Relaxed structures from a DFT study of these cases:
- an O vacancy near the interface of amorphous HfO2 on amorphous InGaZn4O7
- an O vacancy with added F near the interface of amorphous HfO2 on amorphous InGaZn4O7

They can include metastable forms and reference structures, such as a clean host or a free molecule. Learned potentials proposed many of the starting structures, and made any amorphous part.

A periodic cell (FGa11Hf40In11O156Zn44, net moment 1 μB), relaxed in r2SCAN:
263
Lattice="11 0 0 0 11 0 0 0 26.5684" pbc="T T T"
O 4.419 8.604 0.118
O 10.937 7.179 0.549
O 2.958 6.46 0.652
In 1.488 2.574 0.836
O 6.806 8.975 0.939
F 9.688 9.621 0.911
Zn 7.348 7.104 1.113
Zn 0.244 10.901 1.144
O 6.18 5.553 1.296
O 1.889 9.955 1.361
Zn 5.779 1.861 1.464
O 1.262 4.523 1.469
Zn 2.896 8.348 1.459
O 5.221 10.989 1.515
In 7.808 10.619 1.678
O 10.833 1.625 2.021
Zn 4.427 5.962 1.993
Zn 3.345 0.062 2.121
Zn 10.209 7.74 2.246
O 7.733 1.55 2.346
O 2.612 1.853 2.46
Zn 5.537 9.093 2.543
O 5.313 3.335 2.563
O 8.891 4.17 2.682
Zn 6.907 4.375 2.703
Ga 9.278 2.407 2.807
O 8.42 7.26 2.779
O 4.23 7.772 2.866
Zn 1.457 5.174 3.234
O 3.425 5.418 3.621
O 7.012 9.959 3.616
Zn 0.967 1.851 3.721
O 0.104 6.508 3.67
In 3.703 3.218 3.789
O 10.271 9.178 3.848
O 3.977 10.565 3.967
In 9 5.718 4.168
Zn 5.752 0.248 4.411
O 1.683 3.534 4.439
O 9.948 1.885 4.519
O 2.186 8.364 4.537
Zn 8.231 8.742 4.514
O 7.052 4.892 4.624
Ga 3.593 7.027 4.636
Zn 10.156 10.941 4.719
Ga 0.403 7.979 4.771
O 5.023 2.064 5.029
O 1.263 0.302 5.079
Ga 2.738 10.035 5.159
Zn 6.372 3.362 5.5
O 8.267 7.211 5.677
O 5.052 7.395 5.694
Zn 1.037 4.711 5.932
O 10.039 4.973 5.88
Zn 9.566 3.073 6.132
Zn 6.508 6.148 6.123
O 8.885 10.358 6.071
O 2.391 6.115 6.247
O 6 10.849 6.389
Ga 1.18 1.365 6.635
O 0.092 7.952 6.57
O 7.77 2.415 6.726
Zn 5.36 8.984 6.747
Zn 4.68 1.323 6.784
Ga 7.696 0.496 6.921
O 0.468 3.016 6.93
O 5.337 4.502 6.883
O 3.292 9.492 6.871
In 9.46 6.592 7.344
O 2.849 1.131 7.384
Zn 10.213 9.581 7.378
Zn 3.699 5.302 7.491
Zn 1.994 7.683 7.553
O 0.059 0.341 7.688
O 7.621 5.54 7.963
O 6.351 8.347 8.344
In 6.587 3.659 8.425
O 5.225 2.027 8.518
Ga 2.674 10.476 8.459
O 7.713 0.273 8.737
Zn 0.642 3.9 8.726
O 10.696 5.59 8.738
O 3.48 6.917 8.843
O 9.412 8.404 8.752
O 1.443 9.126 8.817
O 2.605 4.163 8.887
Zn 3.316 2.375 9.216
Ga 0.235 0.946 9.433
Zn 4.639 8.369 9.442
Zn 5.763 0.542 9.611
In 6.734 6.466 9.61
O 4.199 10.264 9.59
O 2.041 0.797 9.82
O 10.668 2.615 9.82
In 7.716 9.351 9.795
O 5.34 4.906 10.039
In 10.956 8.96 10.317
Zn 8.283 1.371 10.414
O 7.371 3.132 10.417
O 10.109 10.898 10.387
In 3.286 5.527 10.451
Ga 10.291 5.932 10.473
O 8.436 6.136 10.882
O 6.052 8.015 10.856
O 6.919 0 11.092
O 4.065 2.116 11.053
O 0.555 7.125 11.076
Zn 5.574 3.366 11.365
In 3.334 0.007 11.524
O 8.948 8.88 11.504
Zn 8.421 4.281 11.636
O 10.42 4.568 11.733
Zn 10.771 2.641 11.776
O 1.593 9.814 11.926
O 2.283 4.615 12.088
O 3.717 6.897 12.115
Zn 2.077 7.972 12.168
Zn 9.409 10.644 12.242
O 9.085 1.615 12.296
Zn 2.737 2.69 12.401
Zn 8.303 7.397 12.541
Ga 5.173 7.967 12.563
O 4.713 9.757 12.591
Zn 6.384 10.795 12.936
O 1.016 1.842 12.988
Zn 0.581 5.461 13.065
O 5.147 4.023 13.175
O 6.547 7.043 13.419
O 3.709 0.957 13.47
O 8.188 4.122 13.57
Zn 3.495 5.147 13.612
Zn 1.05 10.888 13.686
O 6.542 1.626 13.788
O 1.39 7.141 13.775
Ga 8.27 2.287 13.858
O 9.547 6.683 13.883
O 10.213 9.996 13.878
Zn 6.487 5.103 13.969
Zn 10.745 8.144 14.312
O 7.159 9.601 14.286
O 2.957 3.232 14.4
O 10.944 4.292 14.645
Zn 4.082 10.281 14.599
Hf 4.806 2.251 14.677
O 4.517 8.229 14.735
O 2.182 9.756 14.891
Hf 1.145 2.716 14.994
O 9.311 1.54 15.182
Hf 9.283 5.271 15.331
O 3.107 5.778 15.446
Hf 2.578 7.735 15.408
Hf 8.741 10.344 15.364
Hf 6.509 7.855 15.518
O 0.973 0.887 15.63
O 7.264 5.905 15.61
O 4.767 0.703 16.025
O 5.108 3.78 16.047
O 0.641 7.965 16.149
O 8.468 8.357 16.108
O 8.204 3.775 16.24
O 7.535 0.473 16.547
O 10.238 10.018 16.626
O 1.856 3.325 16.826
Hf 1.303 10.284 16.862
O 5.375 6.56 17.015
O 5.879 9.103 17.014
Hf 3.402 4.653 17.122
O 9.817 6.032 17.123
Hf 8.741 2.074 17.215
O 2.893 8.766 17.195
Hf 6.604 4.717 17.369
Hf 10.087 8.041 17.445
Hf 5.843 0.072 17.664
O 1.952 0.681 18.105
O 10.264 3.516 18.061
Hf 4.474 7.927 18.177
O 10.155 1.035 18.302
O 7.246 2.852 18.327
O 2.987 6.226 18.355
Hf 0.919 2.295 18.516
O 4.895 4.266 18.511
O 0.323 9.383 18.64
O 7.687 5.819 18.748
O 8.749 8.652 18.916
O 7.489 0.265 19.012
O 4.718 9.876 18.969
O 5.092 1.481 19.215
O 2.317 3.782 19.249
Hf 9.574 5.102 19.174
O 0.295 6.823 19.33
Hf 9.36 10.594 19.56
O 5.623 7.405 19.826
Hf 4.193 3.213 20.088
Hf 1.846 5.652 20.101
Hf 7.209 1.971 20.302
Hf 7.658 7.654 20.271
O 8.651 3.622 20.375
Hf 1.058 8.751 20.364
O 0.626 1.974 20.52
O 2.396 10.282 20.621
Hf 4.355 10.95 20.57
O 10.941 4.656 20.739
O 2.728 7.549 20.688
O 8.981 1.104 20.845
O 8.98 6.382 20.934
O 10.876 10.323 21.049
O 5.905 3.392 21.112
O 3.339 1.65 21.198
O 3.584 4.981 21.221
O 8.357 9.499 21.291
O 6.166 0.504 21.434
Hf 10.007 2.722 21.566
Hf 4.694 7.339 21.664
Hf 1.581 0.716 21.858
O 4.729 9.413 21.887
O 10.979 7.945 22.049
O 6.717 7.95 22.144
O 1.409 5.885 22.331
Hf 10.22 5.872 22.451
O 5.765 5.854 22.645
O 7.875 2.513 22.678
Hf 6.633 10.004 22.679
O 1.723 3.172 22.916
Hf 9.926 9.855 22.854
O 10.827 1.123 22.958
Hf 6.544 4.029 22.974
Hf 2.932 4.605 23.148
O 1.524 9.714 23.068
O 10.312 3.919 23.204
O 3.608 7.306 23.383
Hf 1.587 7.68 23.428
O 8.289 5.454 23.453
O 4.623 3.443 23.618
O 8.303 10.853 23.56
O 8.877 8.197 23.718
O 2.359 0.942 23.817
Hf 7.098 7.044 24.068
O 5.739 0.589 24.251
Hf 0.53 2.452 24.491
O 10.984 6.692 24.47
O 6.116 8.887 24.494
Hf 7.776 1.479 24.649
Hf 4.064 1.849 24.844
O 2.463 5.66 24.844
O 10.705 9.703 24.841
Zn 9.138 4.123 24.894
O 7.172 3.543 24.977
O 9.551 2.098 25.127
Hf 1.82 10.402 25.069
O 5.602 6.096 25.239
O 2.121 8.367 25.282
O 2.396 2.921 25.548
Hf 3.918 7.137 25.48
Hf 9.859 8.017 25.54
O 0.002 4.122 25.734
O 3.675 0.001 25.779
O 8.172 7.01 25.9
Hf 5.586 10.17 26.039
O 0.821 0.903 26.076
O 7.33 0.351 26.307
Zn 5.915 4.389 26.267
O 5.072 2.609 26.376
Hf 1.096 5.676 26.393

A periodic cell (FGa11Hf40In11O156Zn44, charge +1), relaxed in r2SCAN:
263
Lattice="11 0 0 0 11 0 0 0 26.5684" pbc="T T T"
O 4.357 8.645 0.09
Zn 10.052 1.208 0.382
O 3.006 6.455 0.616
O 0.036 7.3 0.579
In 1.844 2.566 0.784
F 9.568 9.532 0.797
O 6.728 8.924 0.929
Zn 7.428 7.083 1.179
O 6.213 5.479 1.314
Zn 5.158 1.835 1.409
O 1.436 4.512 1.397
Zn 2.967 8.263 1.487
O 5.188 10.938 1.517
O 1.78 9.723 1.598
In 7.72 10.577 1.624
O 8.755 1.277 1.822
O 0.235 1.978 2.042
Zn 4.487 5.983 1.956
Zn 0.116 8.758 1.98
Zn 3.253 10.853 2.189
O 3.005 1.828 2.369
Zn 5.579 9.051 2.594
O 5.63 3.06 2.739
O 8.98 4.157 2.682
Zn 7.021 4.353 2.696
Ga 9.636 2.503 2.866
O 8.308 7.273 2.874
O 4.291 7.724 2.902
Zn 1.562 5.082 3.189
O 3.555 5.357 3.599
O 7.048 10.046 3.6
Zn 1.274 1.74 3.66
O 0.243 6.347 3.774
O 10.43 9.175 3.807
In 3.904 3.239 3.863
O 4.016 10.505 4
In 9.117 5.771 4.097
Zn 8.259 8.641 4.328
O 1.86 3.446 4.438
Zn 5.754 0.237 4.46
O 10.032 1.856 4.564
O 7.163 4.848 4.632
O 2.245 8.304 4.563
Ga 3.642 6.96 4.669
Ga 0.455 7.878 4.746
Zn 10.213 10.922 4.682
O 1.363 0.29 5.06
O 5.089 2.027 5.134
Ga 2.78 9.966 5.192
Zn 6.478 3.33 5.508
O 8.337 7.23 5.683
O 5.113 7.354 5.704
Zn 1.066 4.697 5.851
O 10.068 4.947 5.874
Zn 9.609 3.064 6.138
Zn 6.603 6.126 6.074
O 8.958 10.364 6.052
O 2.466 6.066 6.215
O 6.054 10.804 6.417
Ga 1.229 1.361 6.613
O 0.154 7.929 6.554
O 7.827 2.381 6.747
Zn 5.423 8.94 6.75
Ga 7.76 0.46 6.923
Zn 4.732 1.261 6.855
O 0.534 3.013 6.907
O 5.383 4.47 6.866
O 3.339 9.454 6.897
In 9.502 6.571 7.322
Zn 10.256 9.553 7.346
O 2.885 1.103 7.395
Zn 3.753 5.273 7.49
Zn 2.033 7.662 7.542
O 0.122 0.32 7.667
O 7.653 5.519 7.963
In 6.607 3.652 8.427
O 6.383 8.327 8.358
Ga 2.69 10.458 8.468
O 5.261 2.016 8.556
O 7.741 0.253 8.74
Zn 0.676 3.893 8.7
O 10.723 5.576 8.727
O 9.445 8.396 8.736
O 3.511 6.9 8.828
O 1.47 9.102 8.817
O 2.64 4.151 8.881
Zn 3.332 2.36 9.225
Ga 0.255 0.934 9.412
Zn 4.658 8.359 9.45
Zn 5.78 0.526 9.645
In 6.756 6.459 9.597
O 4.217 10.252 9.596
O 2.057 0.784 9.824
O 10.7 2.608 9.794
In 7.75 9.338 9.787
O 5.361 4.899 10.025
In 10.973 8.952 10.307
Zn 8.3 1.357 10.408
O 7.386 3.12 10.409
In 3.303 5.52 10.445
O 10.125 10.893 10.372
Ga 10.305 5.92 10.458
O 8.451 6.128 10.867
O 6.07 7.996 10.856
O 4.077 2.105 11.057
O 0.568 7.113 11.057
O 6.947 10.977 11.098
Zn 5.585 3.357 11.361
O 8.969 8.867 11.492
In 3.327 10.997 11.527
Zn 8.431 4.277 11.629
O 10.427 4.556 11.718
Zn 10.782 2.63 11.755
O 1.586 9.803 11.915
O 2.29 4.605 12.072
O 3.717 6.9 12.088
Zn 2.073 7.963 12.161
Zn 9.419 10.636 12.233
O 9.094 1.611 12.284
Zn 2.739 2.68 12.398
Zn 8.298 7.391 12.529
Ga 5.173 7.961 12.556
O 4.713 9.751 12.575
Zn 6.38 10.786 12.938
O 1.015 1.831 12.978
Zn 0.57 5.452 13.061
O 5.14 4.019 13.162
O 6.545 7.041 13.413
O 3.702 0.946 13.466
O 8.175 4.114 13.554
Zn 3.485 5.133 13.606
Zn 1.034 10.882 13.683
O 6.532 1.621 13.771
Ga 8.264 2.278 13.843
O 1.376 7.131 13.759
O 9.536 6.672 13.869
O 10.198 9.989 13.877
Zn 6.475 5.101 13.958
Zn 10.729 8.134 14.309
O 7.146 9.595 14.289
O 2.949 3.223 14.397
O 10.928 4.28 14.634
Zn 4.067 10.271 14.594
Hf 4.798 2.244 14.672
O 4.504 8.226 14.721
O 2.162 9.749 14.877
Hf 1.134 2.708 14.987
O 9.288 1.53 15.177
Hf 9.262 5.262 15.318
O 3.09 5.772 15.428
Hf 2.558 7.73 15.392
Hf 8.729 10.331 15.372
Hf 6.495 7.853 15.517
O 0.956 0.884 15.63
O 7.24 5.901 15.603
O 4.75 0.698 16.018
O 5.091 3.778 16.04
O 0.623 7.941 16.139
O 8.45 8.348 16.111
O 8.174 3.771 16.224
O 7.519 0.457 16.559
O 10.232 9.999 16.629
O 1.829 3.323 16.823
Hf 1.288 10.276 16.86
O 5.341 6.554 17.008
O 5.856 9.096 17.022
Hf 3.372 4.656 17.11
O 9.782 6.017 17.109
Hf 8.713 2.074 17.2
O 2.873 8.767 17.173
Hf 6.57 4.715 17.354
Hf 10.081 8.019 17.451
Hf 5.811 0.064 17.663
O 1.917 0.673 18.118
O 10.224 3.51 18.068
Hf 4.438 7.927 18.167
O 10.112 1.024 18.297
O 7.21 2.847 18.311
O 2.939 6.223 18.343
Hf 0.88 2.292 18.509
O 4.856 4.268 18.505
O 0.334 9.351 18.639
O 7.654 5.837 18.742
O 8.736 8.652 18.914
O 7.432 0.253 19.026
O 4.662 9.885 18.965
O 5.057 1.492 19.224
Hf 9.544 5.109 19.169
O 2.265 3.786 19.254
O 0.211 6.775 19.299
Hf 9.305 10.602 19.564
O 5.57 7.394 19.816
Hf 4.141 3.228 20.085
Hf 1.792 5.662 20.085
Hf 7.612 7.631 20.23
Hf 7.153 1.98 20.28
O 8.586 3.634 20.376
Hf 1.019 8.784 20.388
O 0.556 1.985 20.511
Hf 4.314 10.964 20.571
O 2.668 7.552 20.665
O 2.352 10.292 20.678
O 8.921 1.123 20.843
O 10.878 4.654 20.768
O 8.928 6.378 20.937
O 5.862 3.41 21.107
O 10.814 10.35 21.051
O 3.286 1.667 21.182
O 3.519 4.988 21.235
O 8.303 9.498 21.28
O 6.121 0.514 21.448
Hf 9.943 2.741 21.56
Hf 4.644 7.337 21.656
Hf 1.517 0.761 21.858
O 4.718 9.404 21.855
O 10.907 7.948 22.046
O 6.694 7.907 22.12
O 1.341 5.899 22.338
Hf 10.16 5.893 22.451
Hf 6.641 9.953 22.604
O 7.83 2.535 22.707
O 5.679 5.872 22.687
O 1.638 3.167 22.852
Hf 9.907 9.866 22.889
O 10.773 1.177 23.002
Hf 6.477 4.062 22.954
O 1.331 9.75 23.089
O 10.213 3.925 23.24
Hf 2.844 4.613 23.155
O 3.535 7.361 23.355
O 8.219 5.481 23.454
Hf 1.508 7.692 23.453
O 8.246 10.887 23.527
O 4.559 3.468 23.579
O 2.386 0.904 23.774
O 8.805 8.268 23.78
Hf 7.059 7.076 24.101
O 5.648 0.689 24.286
Hf 0.438 2.6 24.469
O 10.913 6.764 24.486
O 6.048 8.928 24.458
Hf 7.655 1.484 24.589
Hf 3.986 1.856 24.752
O 2.37 5.754 24.815
Zn 9.013 4.233 24.945
O 10.614 9.788 24.899
O 7.078 3.543 24.983
Hf 1.691 10.458 25.07
O 9.442 2.076 25.29
O 5.564 6.147 25.27
O 2.091 8.462 25.265
O 2.301 3.06 25.37
Hf 3.877 7.187 25.439
Hf 9.803 8.073 25.634
O 10.856 4.229 25.74
O 3.561 0.095 25.869
O 8.163 6.96 25.921
O 0.773 1.059 26.04
Hf 5.495 10.194 26.027
O 7.246 0.336 26.258
Zn 5.848 4.417 26.26
O 4.756 2.774 26.391
Hf 1.06 5.713 26.415

A periodic cell (FGa11Hf40In11O156Zn44, charge +1), relaxed in r2SCAN:
263
Lattice="11 0 0 0 11 0 0 0 26.5684" pbc="T T T"
O 4.421 8.606 0.135
O 10.945 7.187 0.556
O 2.958 6.467 0.659
In 1.496 2.575 0.828
O 6.817 8.969 0.935
F 9.691 9.645 0.966
Zn 7.356 7.098 1.11
Zn 0.258 10.9 1.134
O 6.184 5.548 1.308
Zn 5.787 1.856 1.449
O 1.881 9.95 1.446
O 1.271 4.52 1.472
Zn 2.888 8.349 1.454
O 5.229 10.985 1.53
In 7.801 10.621 1.674
O 10.848 1.623 2.03
Zn 4.43 5.976 1.986
Zn 3.353 0.063 2.13
Zn 10.216 7.744 2.247
O 7.751 1.54 2.367
O 2.623 1.86 2.459
Zn 5.542 9.087 2.521
O 5.344 3.313 2.584
O 8.904 4.162 2.698
Zn 6.922 4.375 2.705
Ga 9.295 2.4 2.812
O 8.43 7.257 2.787
O 4.233 7.777 2.878
Zn 1.47 5.173 3.232
O 3.437 5.419 3.626
O 7.016 9.95 3.617
Zn 0.984 1.851 3.718
O 0.115 6.504 3.678
In 3.715 3.219 3.777
O 10.274 9.174 3.87
O 3.977 10.579 3.984
In 9.009 5.716 4.172
Zn 5.757 0.24 4.406
O 1.703 3.53 4.449
O 9.964 1.881 4.528
Zn 8.234 8.732 4.505
O 7.063 4.889 4.633
Ga 3.607 7.035 4.63
O 2.192 8.361 4.56
Zn 10.164 10.938 4.731
Ga 0.409 7.973 4.78
O 5.022 2.063 5.035
O 1.268 0.304 5.085
Ga 2.74 10.036 5.165
Zn 6.369 3.361 5.492
O 8.271 7.209 5.682
O 5.05 7.39 5.712
Zn 1.041 4.707 5.936
O 10.043 4.969 5.884
Zn 9.567 3.071 6.132
Zn 6.513 6.147 6.124
O 8.889 10.367 6.081
O 2.385 6.109 6.259
O 6.007 10.849 6.387
Ga 1.181 1.366 6.639
O 0.089 7.949 6.576
O 7.771 2.416 6.724
Zn 4.68 1.312 6.782
Zn 5.362 8.986 6.757
Ga 7.697 0.497 6.93
O 0.47 3.015 6.931
O 5.337 4.5 6.881
O 3.301 9.502 6.875
In 9.46 6.592 7.347
O 2.85 1.137 7.386
Zn 10.214 9.58 7.387
Zn 3.705 5.309 7.493
Zn 1.991 7.677 7.56
O 0.061 0.341 7.689
O 7.614 5.541 7.966
O 6.35 8.349 8.35
In 6.573 3.667 8.428
O 5.231 2.026 8.509
Ga 2.673 10.476 8.462
O 7.712 0.276 8.741
Zn 0.646 3.899 8.732
O 10.692 5.584 8.732
O 3.486 6.919 8.844
O 9.406 8.399 8.751
O 1.437 9.127 8.808
O 2.608 4.164 8.885
Zn 3.317 2.376 9.214
Ga 0.235 0.944 9.435
Zn 4.641 8.37 9.461
Zn 5.753 0.555 9.629
In 6.739 6.472 9.617
O 4.199 10.265 9.588
O 2.041 0.796 9.818
O 10.672 2.614 9.816
In 7.715 9.355 9.802
O 5.345 4.906 10.025
In 10.959 8.961 10.323
Zn 8.281 1.369 10.419
O 7.372 3.133 10.403
O 10.105 10.894 10.379
In 3.29 5.528 10.453
Ga 10.293 5.932 10.47
O 8.439 6.133 10.875
O 6.06 8.015 10.862
O 4.078 2.11 11.038
O 0.564 7.122 11.057
O 6.916 10.999 11.092
Zn 5.578 3.367 11.367
In 3.328 0.002 11.526
O 8.952 8.877 11.499
Zn 8.425 4.279 11.634
O 10.425 4.566 11.723
Zn 10.775 2.64 11.778
O 1.586 9.807 11.91
O 2.293 4.607 12.078
O 3.719 6.908 12.087
Zn 2.076 7.971 12.168
Zn 9.416 10.643 12.244
O 9.086 1.614 12.287
Zn 2.748 2.68 12.399
Zn 8.307 7.398 12.546
Ga 5.17 7.965 12.582
O 4.713 9.758 12.578
Zn 6.382 10.793 12.941
O 1.022 1.834 12.976
Zn 0.573 5.457 13.069
O 5.145 4.024 13.164
O 6.554 7.033 13.412
O 3.711 0.957 13.456
O 8.185 4.115 13.557
Zn 3.488 5.132 13.618
Zn 1.047 10.885 13.691
O 6.541 1.626 13.778
O 1.395 7.129 13.766
Ga 8.272 2.283 13.859
O 9.558 6.672 13.872
O 10.216 9.986 13.871
Zn 6.487 5.095 13.971
Zn 10.75 8.135 14.316
O 7.168 9.593 14.273
O 2.958 3.224 14.394
O 10.941 4.28 14.634
Zn 4.081 10.278 14.595
Hf 4.808 2.247 14.677
O 4.524 8.217 14.706
O 2.186 9.743 14.875
Hf 1.147 2.709 14.993
O 9.317 1.53 15.173
Hf 9.286 5.266 15.332
O 3.108 5.77 15.443
Hf 2.582 7.728 15.404
Hf 8.746 10.334 15.363
Hf 6.516 7.848 15.517
O 0.982 0.876 15.617
O 7.269 5.898 15.606
O 4.766 0.693 16.014
O 5.11 3.776 16.038
O 0.648 7.95 16.143
O 8.473 8.349 16.103
O 8.207 3.764 16.226
O 7.537 0.466 16.54
O 10.248 10.006 16.617
O 1.854 3.321 16.82
Hf 1.312 10.278 16.861
O 5.378 6.559 17.006
O 5.879 9.101 17.003
Hf 3.4 4.65 17.126
O 9.82 6.025 17.119
Hf 8.743 2.067 17.21
O 2.904 8.764 17.18
Hf 6.606 4.71 17.366
Hf 10.097 8.034 17.446
Hf 5.845 0.068 17.659
O 1.953 0.68 18.099
O 10.261 3.509 18.059
Hf 4.479 7.923 18.174
O 10.156 1.027 18.295
O 7.249 2.849 18.32
O 2.99 6.227 18.354
Hf 0.918 2.293 18.514
O 4.897 4.261 18.505
O 0.337 9.374 18.632
O 7.689 5.814 18.741
O 8.757 8.648 18.915
O 7.489 0.26 19.006
O 4.722 9.872 18.964
O 5.096 1.478 19.211
O 2.318 3.784 19.241
Hf 9.573 5.097 19.173
O 0.294 6.816 19.327
Hf 9.359 10.592 19.558
O 5.624 7.401 19.825
Hf 4.194 3.211 20.085
Hf 1.845 5.65 20.101
Hf 7.207 1.966 20.294
Hf 7.66 7.653 20.269
O 8.648 3.618 20.374
Hf 1.059 8.75 20.364
O 0.621 1.974 20.518
O 2.397 10.279 20.622
Hf 4.357 10.947 20.566
O 10.939 4.653 20.742
O 2.725 7.544 20.695
O 8.977 1.101 20.843
O 8.977 6.376 20.932
O 10.873 10.319 21.044
O 5.906 3.387 21.11
O 3.338 1.649 21.186
O 3.584 4.975 21.222
O 8.355 9.497 21.293
O 6.167 0.501 21.434
Hf 10.001 2.718 21.566
Hf 4.695 7.335 21.663
Hf 1.581 0.719 21.849
O 4.732 9.409 21.882
O 10.977 7.936 22.05
O 6.719 7.943 22.145
O 1.41 5.878 22.335
Hf 10.22 5.867 22.446
O 7.88 2.509 22.685
O 5.761 5.851 22.658
Hf 6.634 9.999 22.674
O 1.723 3.166 22.913
Hf 9.929 9.853 22.853
O 10.83 1.118 22.963
Hf 6.543 4.024 22.971
Hf 2.933 4.599 23.15
O 1.503 9.711 23.062
O 10.314 3.913 23.209
O 3.61 7.311 23.384
Hf 1.59 7.675 23.424
O 8.29 5.45 23.454
O 4.624 3.437 23.619
O 8.302 10.845 23.565
O 8.88 8.191 23.719
O 2.378 0.934 23.803
Hf 7.098 7.038 24.067
O 5.735 0.588 24.26
Hf 0.524 2.46 24.487
O 10.993 6.688 24.477
O 6.109 8.882 24.497
Hf 7.78 1.478 24.644
Hf 4.064 1.845 24.844
O 2.47 5.664 24.85
Zn 9.133 4.125 24.896
O 10.701 9.706 24.854
O 7.167 3.54 24.978
Hf 1.815 10.405 25.046
O 9.551 2.098 25.136
O 5.603 6.102 25.254
O 2.128 8.378 25.279
O 2.392 2.923 25.538
Hf 3.922 7.145 25.479
Hf 9.863 8.009 25.533
O 0 4.125 25.742
O 3.667 -0.001 25.792
O 8.179 6.999 25.903
Hf 5.582 10.17 26.033
O 0.831 0.902 26.08
O 7.316 0.366 26.317
Zn 5.909 4.391 26.262
O 5.056 2.619 26.387
Hf 1.098 5.677 26.391
